Relaxed surfaces of CoNi3Te8 (R-3m)

Miller indices refer to the conventional cell with roughly a = 7.6 Å, c = 18.6 Å. A slab's termination, or an adsorbate's site, needn't be the most stable one. Unless it was free, the lattice is the bulk crystal's, which may come from another functional.

A (01-12) slab (2 Co, 6 Ni and 16 Te atoms), relaxed in r2SCAN with the first 12 atoms held:
24
Lattice="7.4923 0 0 0 7.541 0 0 0 22.4547" pbc="T T F"
Te 1.725 1.419 5.238
Te 1.725 6.122 5.238
Ni 3.665 0 6.022
Co 7.324 0 6.071
Te 5.511 1.717 6.061
Te 5.511 5.824 6.061
Te 3.783 0 8.517
Te 7.238 0 8.501
Ni 5.497 1.885 8.63
Ni 5.497 5.656 8.63
Te 7.211 3.771 8.744
Te 3.756 3.771 8.76
Te 1.806 2.047 11.238
Te 5.495 2.041 11.195
Te 1.806 5.494 11.238
Te 5.495 5.5 11.195
Co 3.641 3.771 11.252
Ni 7.404 3.771 11.26
Ni 1.784 1.908 13.739
Ni 1.784 5.633 13.739
Te 0.102 3.771 13.808
Te 3.479 3.771 13.808
Te 3.239 0 14.432
Te 0.353 0 14.473

A (01-12) slab with Cl added as an adsorbate (1 Cl, 2 Co, 6 Ni and 16 Te atoms), relaxed in r2SCAN with the first 12 atoms held:
25
Lattice="7.4923 0 0 0 7.541 0 0 0 22.4547" pbc="T T F"
Te 0.375 0 5.312
Te 3.242 0 5.374
Ni 1.79 1.92 6.086
Te 0.08 3.771 6.105
Te 3.514 3.771 6.102
Ni 1.79 5.621 6.086
Te 1.802 2.043 8.574
Te 1.802 5.498 8.574
Co 3.648 3.771 8.667
Ni 7.395 3.771 8.667
Te 5.495 2.043 8.76
Te 5.495 5.498 8.76
Te 3.717 3.77 11.177
Te 7.185 3.771 11.188
Te 3.762 0 11.336
Ni 5.467 1.879 11.295
Ni 5.467 5.662 11.296
Te 7.214 0 11.647
Ni 3.512 0 13.824
Te 5.304 1.753 13.831
Te 5.305 5.787 13.831
Co 7.04 0 14.141
Te 1.664 1.355 14.887
Te 1.663 6.183 14.884
Cl 6.354 -0.001 16.325

A (01-12) slab with Cl added as an adsorbate (1 Cl, 2 Co, 6 Ni and 16 Te atoms), relaxed in r2SCAN with the first 12 atoms held:
25
Lattice="7.4923 0 0 0 7.541 0 0 0 22.4547" pbc="T T F"
Te 0.375 0 5.312
Te 3.242 0 5.374
Ni 1.79 1.92 6.086
Te 0.08 3.771 6.105
Te 3.514 3.771 6.102
Ni 1.79 5.621 6.086
Te 1.802 2.043 8.574
Te 1.802 5.498 8.574
Co 3.648 3.771 8.667
Ni 7.395 3.771 8.667
Te 5.495 2.043 8.76
Te 5.495 5.498 8.76
Te 3.782 3.771 11.19
Te 7.256 3.771 11.186
Ni 5.543 1.88 11.29
Ni 5.543 5.661 11.29
Te 7.284 0 11.359
Te 3.831 0 11.652
Co 7.443 0 13.78
Te 5.698 1.759 13.829
Te 5.698 5.782 13.829
Ni 3.916 0 14.169
Te 1.778 1.39 14.737
Te 1.778 6.151 14.737
Cl 4.575 0 16.334

A (01-12) slab (2 Co, 6 Ni and 16 Te atoms), relaxed in r2SCAN with the first 12 atoms held:
24
Lattice="7.4923 0 0 0 7.541 0 0 0 22.4547" pbc="T T F"
Te 0.375 0 5.312
Te 3.242 0 5.374
Ni 1.79 1.92 6.086
Te 0.08 3.771 6.105
Te 3.514 3.771 6.102
Ni 1.79 5.621 6.086
Te 1.802 2.043 8.574
Te 1.802 5.498 8.574
Co 3.648 3.771 8.667
Ni 7.395 3.771 8.667
Te 5.495 2.043 8.76
Te 5.495 5.498 8.76
Te 3.736 3.77 11.184
Te 7.202 3.771 11.186
Ni 5.478 1.876 11.291
Ni 5.478 5.665 11.291
Te 3.744 0 11.353
Te 7.214 0 11.416
Co 7.287 0 13.85
Ni 3.63 0 13.863
Te 5.473 1.714 13.858
Te 5.473 5.827 13.858
Te 1.698 1.411 14.676
Te 1.697 6.127 14.674

A (01-12) slab (2 Co, 6 Ni and 16 Te atoms), relaxed in HSE06+D4 with the first 12 atoms held:
24
Lattice="7.4923 0 0 0 7.541 0 0 0 22.4547" pbc="T T F"
Te 0.375 0 5.312
Te 3.242 0 5.374
Ni 1.79 1.92 6.086
Te 0.08 3.771 6.105
Te 3.514 3.771 6.102
Ni 1.79 5.621 6.086
Te 1.802 2.043 8.574
Te 1.802 5.498 8.574
Co 3.648 3.771 8.667
Ni 7.395 3.771 8.667
Te 5.495 2.043 8.76
Te 5.495 5.498 8.76
Te 3.68 0 11.13
Ni 5.407 1.881 11.233
Te 3.687 3.771 11.167
Te 7.128 3.771 11.155
Ni 5.407 5.66 11.233
Te 7.112 0 11.333
Ni 3.512 0 13.661
Te 5.335 1.696 13.743
Te 5.335 5.846 13.743
Co 7.151 0 13.756
Te 1.603 1.384 14.528
Te 1.603 6.157 14.528

A (01-12) slab with Cl added as an adsorbate (1 Cl, 2 Co, 6 Ni and 16 Te atoms), relaxed in HSE06+D4 with the first 12 atoms held:
25
Lattice="7.4923 0 0 0 7.541 0 0 0 22.4547" pbc="T T F"
Te 0.375 0 5.312
Te 3.242 0 5.374
Ni 1.79 1.92 6.086
Te 0.08 3.771 6.105
Te 3.514 3.771 6.102
Ni 1.79 5.621 6.086
Te 1.802 2.043 8.574
Te 1.802 5.498 8.574
Co 3.648 3.771 8.667
Ni 7.395 3.771 8.667
Te 5.495 2.043 8.76
Te 5.495 5.498 8.76
Te 3.808 0 11.226
Ni 5.449 1.892 11.246
Te 3.7 3.77 11.165
Te 7.149 3.771 11.167
Ni 5.449 5.648 11.246
Te 7.175 0 11.502
Ni 3.43 0 13.674
Te 5.215 1.735 13.74
Te 5.215 5.805 13.74
Co 6.956 0 14.01
Te 1.574 1.352 14.668
Te 1.573 6.186 14.665
Cl 6.36 -0.001 16.181
